Relaxed point defects in Sc2Ti2O7 (C2/m)

Each is one defect in a periodic cell, named by the atoms that it adds and removes. Nearby atoms may have rearranged, and its site needn't be the most stable one. Unless it was free, the lattice is the bulk crystal's, which may come from another functional.

One interstitial He atom (HeO35Sc10Ti10), relaxed in r2SCAN with the lattice free:
56
Lattice="0 8.9233 0 -7.3456 0 5.0231 15.8962 -13.3849 0.1454" pbc="T T T"
Sc 3.185 1.654 0.03
Sc 0.017 2.78 0.016
Sc 12.722 -2.795 0.133
Sc 6.364 2.801 0.058
O 4.376 -3.021 0.946
O 1.248 -1.54 1.012
O 1.284 1.54 1.048
O 13.97 -10.44 1.129
O 7.636 -7.351 1.085
O 13.969 -7.379 1.145
O 10.8 -5.99 1.115
O 10.794 -2.919 1.105
O 7.596 -1.49 1.059
O 4.446 2.884 1.077
O 6.52 -4.451 1.431
O 3.354 -0.028 1.399
O 0.173 4.464 1.372
O 9.707 -8.914 1.456
O 12.885 -4.456 1.487
Ti 4.403 -4.492 2.03
Ti 1.231 -0.007 2.016
Ti -1.958 4.47 1.987
Ti 10.761 -4.455 2.102
Ti 7.586 0.034 2.069
O -0.491 0.003 2.532
O -3.674 4.464 2.517
O 2.693 -4.47 2.589
O 9.038 -4.47 2.605
He 5.866 -2.212 2.597
O 5.866 0.114 2.597
Ti 0.971 -4.455 3.093
Ti -2.207 0.008 3.063
Ti 4.146 0.034 3.126
Ti 10.5 -8.931 3.179
Ti 7.329 -4.492 3.165
O -4.338 0.003 3.678
O 2.024 0.009 3.738
O -1.153 4.467 3.707
O 8.378 -8.951 3.796
O 5.212 -4.451 3.764
O -2.237 1.544 4.049
O -5.413 2.922 4.037
O -5.448 6.001 4.001
O 4.095 -7.351 4.109
O 7.286 -6.04 4.117
O 0.938 -2.919 4.09
O -2.238 -1.517 4.066
O 4.135 -1.49 4.136
O 0.932 2.933 4.08
O 7.355 -3.021 4.248
Sc -4.181 -1.682 5.033
Sc 2.193 -7.235 5.109
Sc 5.368 -6.122 5.137
Sc -0.99 -2.795 5.062
Sc 2.193 -1.651 5.109
Sc 8.547 -7.269 5.165
